Relaxed structures from a DFT study of these cases:
- the reaction Ni* + Cl* + iPrOH(g) → Ni(OiPr)* + HCl(g) at a top Ni atom (originally bonded to 5 Cl) on NiCl2(10-14)
- the reaction Ni(OiPr)* + Cl* → Ni vacancy + NiCl(OiPr)(g) at a top Ni atom (originally bonded to 5 Cl) on NiCl2(10-14)
- the reaction Ni* + 2 Cl* → Ni vacancy + NiCl2(g) at a top Ni atom (originally bonded to 5 Cl) on NiCl2(10-14)
- the reaction Ni* + 2 Cl* + iPrOH(g) → Ni vacancy + NiCl(OiPr)(g) + HCl(g) at a top Ni atom (originally bonded to 5 Cl) on NiCl2(10-14)
- the etch reaction NiCl2(s) + iPrOH(g) → NiCl(OiPr)(g) + HCl(g) of bulk NiCl2 (R-3m)
- a top Ni atom (originally bonded to 5 Cl) carrying 1 OiPr (the surface has 1 Cl fewer) on NiCl2(10-14)

They can include metastable forms and reference structures, such as a clean host or a free molecule. Learned potentials proposed many of the starting structures, and made any amorphous part.

A slab (C3Cl47H7Ni24O, net moment 48 μB), relaxed in r2SCAN+rVV10 with the first 18 atoms held:
82
Lattice="12.4831 0 0 -4.6805 11.5724 0 0 0 27.5" pbc="T T F"
Cl 9.55 1.821 6
Cl 6.689 3.749 6
Cl 3.828 5.678 6
Cl 0.968 7.607 6
Cl -1.893 9.536 6
Cl 7.73 11.464 6
Cl 4.924 1.132 6.312
Cl 2.064 3.06 6.312
Cl -0.797 4.989 6.312
Cl 8.825 6.918 6.312
Cl 5.965 8.847 6.312
Cl 3.104 10.775 6.312
Ni 7.295 1.563 6.384
Ni 4.435 3.492 6.384
Ni 1.574 5.42 6.384
Ni -1.287 7.349 6.384
Ni 8.336 9.278 6.384
Ni 5.475 11.207 6.384
Ni 4.861 1.043 8.722
Cl 7.223 1.453 8.703
Ni 2.006 2.974 8.718
Cl 4.366 3.383 8.7
Ni -0.855 4.903 8.718
Cl 1.504 5.316 8.699
Ni 8.766 6.827 8.722
Cl -1.362 7.244 8.7
Cl 3.555 8.357 8.749
Ni 5.905 8.759 8.72
Cl 8.261 9.17 8.704
Ni 3.046 10.688 8.719
Cl 5.403 11.099 8.703
Cl 2.509 0.645 8.762
Cl -0.343 2.576 8.757
Cl 9.279 4.498 8.759
Cl 6.416 6.43 8.755
Cl 0.696 10.289 8.753
Cl 4.815 0.973 11.113
Cl 1.977 2.915 11.103
Cl -0.899 4.854 11.104
Ni 6.371 6.355 11.143
Cl 8.717 6.757 11.113
Cl 1.139 7.876 11.15
Ni 3.499 8.279 11.131
Cl 5.85 8.685 11.117
Ni 0.644 10.221 11.141
Cl 2.999 10.61 11.114
Cl 0.088 0.184 11.209
Ni 2.455 0.582 11.159
Cl 9.766 2.088 11.197
Ni -0.371 2.53 11.151
Cl 6.882 4.017 11.154
Ni 9.241 4.426 11.153
Cl 4.011 5.94 11.155
Cl -1.711 9.817 11.151
Ni -0.047 0.125 13.541
Ni 9.781 1.975 13.528
Cl -0.37 2.524 13.543
Ni 6.824 3.88 13.464
Ni 3.935 5.811 13.468
Ni 1.053 7.758 13.464
Cl 3.42 8.181 13.54
Ni -1.804 9.72 13.462
Cl 2.392 0.493 13.564
Cl 9.171 4.343 13.562
Cl 6.3 6.256 13.554
Cl 0.583 10.123 13.551
Cl 7.46 1.689 13.79
Cl -1.201 7.522 13.849
Cl 8.427 9.47 13.788
Cl 4.563 3.626 13.851
Cl 1.676 5.569 13.853
O 10.515 0.205 13.967
H 5.833 9.18 14.637
H 4.097 10.999 14.704
C 5.12 11.176 15.061
C 5.721 9.854 15.483
H 9.328 1.541 15.944
H 6.7 9.997 15.946
C 9.768 0.578 16.23
H 5.065 9.379 16.216
H 10.781 0.757 16.6
H 9.162 0.188 17.05

A slab (C3Cl47H7Ni24O, net moment 48 μB), relaxed in r2SCAN+rVV10 with the first 18 atoms held:
82
Lattice="12.4831 0 0 -4.6805 11.5724 0 0 0 27.5" pbc="T T F"
Cl 9.55 1.821 6
Cl 6.689 3.749 6
Cl 3.828 5.678 6
Cl 0.968 7.607 6
Cl -1.893 9.536 6
Cl 7.73 11.464 6
Cl 4.924 1.132 6.312
Cl 2.064 3.06 6.312
Cl -0.797 4.989 6.312
Cl 8.825 6.918 6.312
Cl 5.965 8.847 6.312
Cl 3.104 10.775 6.312
Ni 7.295 1.563 6.384
Ni 4.435 3.492 6.384
Ni 1.574 5.42 6.384
Ni -1.287 7.349 6.384
Ni 8.336 9.278 6.384
Ni 5.475 11.207 6.384
Ni 4.864 1.043 8.721
Cl 7.226 1.451 8.704
Ni 2.011 2.979 8.715
Cl 4.373 3.384 8.697
Ni -0.854 4.911 8.717
Cl 1.506 5.322 8.697
Ni 8.765 6.828 8.724
Cl -1.365 7.25 8.699
Cl 3.552 8.354 8.748
Ni 5.903 8.757 8.721
Cl 8.259 9.171 8.705
Ni 3.043 10.684 8.72
Cl 5.4 11.098 8.704
Cl 2.512 0.647 8.764
Cl -0.341 2.585 8.764
Cl 9.281 4.497 8.772
Cl 6.417 6.426 8.759
Cl 0.69 10.286 8.757
Cl 4.826 0.973 11.11
Cl 1.998 2.933 11.094
Cl -0.895 4.877 11.101
Ni 6.371 6.353 11.148
Cl 8.716 6.762 11.118
Ni 3.496 8.274 11.13
Cl 5.848 8.682 11.115
Ni 0.638 10.218 11.148
Cl 2.993 10.606 11.113
Cl 0.101 0.217 11.22
Ni 2.467 0.596 11.158
Cl 9.789 2.096 11.246
Ni -0.355 2.558 11.152
Cl 6.893 4.011 11.172
Ni 9.249 4.432 11.168
Cl 4.013 5.932 11.155
Cl 1.13 7.875 11.156
Cl -1.729 9.823 11.181
Ni 0.031 0.235 13.546
Cl -0.307 2.618 13.538
Ni 6.835 3.884 13.484
Ni 3.935 5.813 13.469
Ni 1.046 7.764 13.472
Cl 3.422 8.172 13.529
Ni -1.823 9.743 13.499
Cl 2.451 0.527 13.565
Ni 9.822 2.026 13.594
Cl 9.178 4.374 13.581
Cl 6.301 6.259 13.558
Cl 0.579 10.123 13.559
Cl 7.498 1.697 13.841
Cl 4.573 3.628 13.866
Cl 1.673 5.578 13.867
Cl -1.218 7.544 13.873
Cl 8.389 9.562 13.919
O 10.605 0.263 14.018
H 5.175 9.576 15.193
C 10.556 0.014 15.438
H 3.888 10.781 15.355
C 4.876 10.484 15.715
H 6.872 11.23 15.756
H 9.262 1.682 15.935
H 11.01 2.06 16.047
C 10.25 1.292 16.21
H 4.815 10.272 16.785
H 10.21 1.096 17.284

A slab (C3Cl47H7Ni24O, net moment 48 μB), relaxed in r2SCAN+rVV10 with the first 18 atoms held:
82
Lattice="12.4831 0 0 -4.6805 11.5724 0 0 0 27.5" pbc="T T F"
Cl 9.55 1.821 6
Cl 6.689 3.749 6
Cl 3.828 5.678 6
Cl 0.968 7.607 6
Cl -1.893 9.536 6
Cl 7.73 11.464 6
Cl 4.924 1.132 6.312
Cl 2.064 3.06 6.312
Cl -0.797 4.989 6.312
Cl 8.825 6.918 6.312
Cl 5.965 8.847 6.312
Cl 3.104 10.775 6.312
Ni 7.295 1.563 6.384
Ni 4.435 3.492 6.384
Ni 1.574 5.42 6.384
Ni -1.287 7.349 6.384
Ni 8.336 9.278 6.384
Ni 5.475 11.207 6.384
Cl 2.504 0.65 8.742
Ni 4.858 1.045 8.712
Cl 7.214 1.458 8.698
Ni 1.99 2.974 8.742
Cl 4.35 3.384 8.705
Cl 9.287 4.499 8.745
Ni -0.847 4.888 8.741
Cl 1.503 5.312 8.71
Cl 6.419 6.429 8.743
Ni 8.772 6.827 8.714
Cl -1.352 7.229 8.705
Cl 3.556 8.36 8.748
Ni 5.907 8.758 8.713
Cl 8.266 9.167 8.698
Cl 0.692 10.289 8.739
Ni 3.043 10.69 8.713
Cl 5.402 11.095 8.697
Cl -0.34 2.58 8.807
Cl 0.094 0.148 11.135
Ni 2.453 0.554 11.114
Cl 4.804 0.974 11.097
Cl 9.709 2.071 11.111
Cl 6.861 4.026 11.149
Ni 9.227 4.418 11.12
Ni 6.381 6.368 11.131
Cl 8.727 6.758 11.098
Ni 3.52 8.309 11.133
Cl 5.87 8.693 11.1
Cl -1.709 9.783 11.129
Ni 0.645 10.227 11.123
Cl 2.995 10.631 11.099
Cl 1.937 2.888 11.169
Cl -0.902 4.805 11.168
Cl 4.021 5.966 11.167
Cl 1.162 7.893 11.156
Ni -0.418 2.471 11.284
O -0.687 2.07 13.349
Ni 12.432 0.084 13.434
Ni 9.725 1.902 13.409
Ni -1.809 9.693 13.447
Cl 2.404 0.439 13.482
Ni 6.829 3.918 13.466
Cl 9.189 4.35 13.492
Ni 3.981 5.893 13.48
Cl 6.342 6.29 13.546
Ni 1.093 7.843 13.469
Cl 3.482 8.253 13.541
Cl 0.579 10.16 13.536
Cl 1.715 5.679 13.847
Cl 5.523 11.253 13.777
Cl 7.438 1.745 13.863
Cl 4.564 3.697 13.887
Cl -1.161 7.526 13.87
Cl 8.424 9.467 13.868
H 1.727 2.959 14.207
H -0.618 3.947 14.191
C -0.419 2.919 14.511
C 1.004 2.804 15.003
H 10.05 2.6 15.395
H 1.182 1.827 15.46
C 11.121 2.528 15.643
H 1.178 3.565 15.765
H 11.32 1.51 15.985
H -1.224 3.21 16.485

A slab (C3Cl47H7Ni24O, net moment 48 μB), relaxed in r2SCAN+rVV10 with the first 18 atoms held:
82
Lattice="12.4831 0 0 -4.6805 11.5724 0 0 0 27.5" pbc="T T F"
Cl 9.55 1.821 6
Cl 6.689 3.749 6
Cl 3.828 5.678 6
Cl 0.968 7.607 6
Cl -1.893 9.536 6
Cl 7.73 11.464 6
Cl 4.924 1.132 6.312
Cl 2.064 3.06 6.312
Cl -0.797 4.989 6.312
Cl 8.825 6.918 6.312
Cl 5.965 8.847 6.312
Cl 3.104 10.775 6.312
Ni 7.295 1.563 6.384
Ni 4.435 3.492 6.384
Ni 1.574 5.42 6.384
Ni -1.287 7.349 6.384
Ni 8.336 9.278 6.384
Ni 5.475 11.207 6.384
Ni 4.862 1.043 8.719
Cl 7.226 1.453 8.705
Ni 2.005 2.974 8.716
Cl 4.365 3.382 8.699
Ni -0.857 4.905 8.718
Cl 1.504 5.316 8.699
Ni 8.768 6.828 8.722
Cl -1.358 7.247 8.699
Cl 3.555 8.358 8.743
Ni 5.906 8.761 8.718
Cl 8.26 9.175 8.704
Ni 3.045 10.688 8.717
Cl 5.403 11.097 8.704
Cl 2.507 0.644 8.761
Cl -0.344 2.576 8.76
Cl 9.281 4.496 8.764
Cl 6.417 6.434 8.753
Cl 0.695 10.287 8.756
Cl 4.818 0.975 11.11
Cl 1.98 2.917 11.099
Cl -0.898 4.857 11.099
Cl 4.016 5.937 11.145
Ni 6.377 6.36 11.142
Cl 8.722 6.763 11.111
Ni 3.5 8.272 11.124
Cl 5.848 8.689 11.113
Ni 0.642 10.219 11.144
Cl 3 10.604 11.115
Cl 0.096 0.195 11.221
Ni 2.461 0.587 11.157
Cl 9.759 2.08 11.224
Ni -0.374 2.536 11.153
Cl 6.884 4.025 11.156
Ni 9.244 4.426 11.165
Cl 1.141 7.874 11.15
Cl -1.717 9.82 11.159
Cl -0.369 2.554 13.534
Ni 6.837 3.914 13.468
Ni 3.937 5.809 13.46
Ni 1.048 7.755 13.464
Cl 3.437 8.156 13.529
Ni -1.814 9.721 13.47
Ni 0.004 0.193 13.561
Cl 2.424 0.504 13.565
Ni 9.772 1.937 13.562
Cl 9.193 4.347 13.566
Cl 6.307 6.274 13.551
Cl 0.585 10.118 13.553
Cl 7.452 1.739 13.807
Cl 1.672 5.569 13.842
Cl 8.4 9.506 13.814
Cl 4.57 3.64 13.855
Cl -1.21 7.525 13.854
O 10.607 0.247 14.111
H 3.444 10.816 14.515
H 5.745 9.831 14.576
C 5.54 10.799 15.051
C 4.072 10.873 15.401
H 8.523 0.226 15.934
H 3.817 10.033 16.051
H 7.461 10.899 16.069
C 6.394 10.948 16.302
H 10.865 0.334 16.783
H 6.18 10.147 17.013

A molecule (C3ClH7NiO, net moment 2 μB), relaxed in r2SCAN+rVV10:
13
C3ClH7NiO
Ni 0.581 2.505 0.118
Cl 0.465 4.309 -0.83
O 0.529 0.935 0.76
C -0.051 -0.336 0.584
C -1.263 -0.235 -0.326
C 1.004 -1.29 0.048
H -0.37 -0.675 1.579
H -1.748 -1.208 -0.426
H -0.957 0.102 -1.319
H -1.988 0.473 0.076
H 1.336 -0.962 -0.939
H 0.594 -2.298 -0.04
H 1.866 -1.321 0.713

A molecule (C3ClH7NiO), relaxed in r2SCAN+rVV10:
13
C3ClH7NiO
Ni -2.044 1.165 -1.27
Cl -2.384 2.972 -0.45
O -1.199 -0.144 -0.629
C 0.187 -0.105 -0.339
C 0.636 -1.563 -0.274
C 0.414 0.622 0.975
H 0.73 0.399 -1.15
H 0.443 -2.069 -1.219
H 0.1 -2.082 0.521
H 1.706 -1.6 -0.066
H -0.128 0.122 1.779
H 0.062 1.652 0.904
H 1.478 0.631 1.219
